Relaxed structures from a DFT study of the aqueous cleavage of the Al-N bond of [Al(OH)3-NH2]⁻ (a cluster model of AlN in an alkali) by OH⁻; 3 further explicit waters, hydrolysis

They can include metastable forms and fragments. Learned potentials proposed many of the starting structures.

The reactants' complex (1 Al, 12 H, 1 N and 7 O atoms, charge -2, singlet), relaxed in B3LYP-D4 in a continuum of water:
21
pbc="F F F"
O -0.747 -1.525 -0.298
Al -0.742 -0.506 1.21
O -2.307 0.053 1.932
O 0.822 0.273 1.725
N -0.955 1.134 -0.08
O 1.125 1.439 -2.189
O 2.711 0.693 -0.225
O -0.058 -0.825 -2.844
O -0.629 -1.943 2.4
H -0.685 -2.471 -0.112
H -2.597 -0.516 2.657
H 1.245 -0.213 2.446
H -0.215 1.273 -0.788
H -1.007 2.003 0.457
H 1.44 2.083 -2.838
H 2.151 1.006 -1.005
H 2.049 0.534 0.493
H 0.41 0.052 -2.679
H -1.836 1.073 -0.597
H 0.148 -2.502 2.267
H -0.324 -1.116 -1.934

The products' complex (1 Al, 12 H, 1 N and 7 O atoms, charge -2, singlet), relaxed in B3LYP-D4 in a continuum of water:
21
pbc="F F F"
O 0.248 1.598 -1.165
Al 1.482 0.812 -0.136
O 1.314 1.243 1.561
O 3.121 1.355 -0.538
N -0.841 -1.588 -2.172
O 1.261 -0.921 -0.411
O -1.08 0.317 2.502
O -0.015 -2.005 1.805
O -2.148 0.955 0.169
H 0.287 2.563 -1.199
H 0.461 0.956 1.98
H 3.419 1.185 -1.441
H -1.689 -1.261 -1.704
H -0.793 -1.09 -3.064
H -0.99 -2.574 -2.396
H -1.49 0.539 3.35
H 0.556 -1.172 -1.062
H -0.457 -1.172 2.155
H 0.492 -1.67 1.025
H -1.794 0.73 1.086
H -1.344 1.199 -0.343
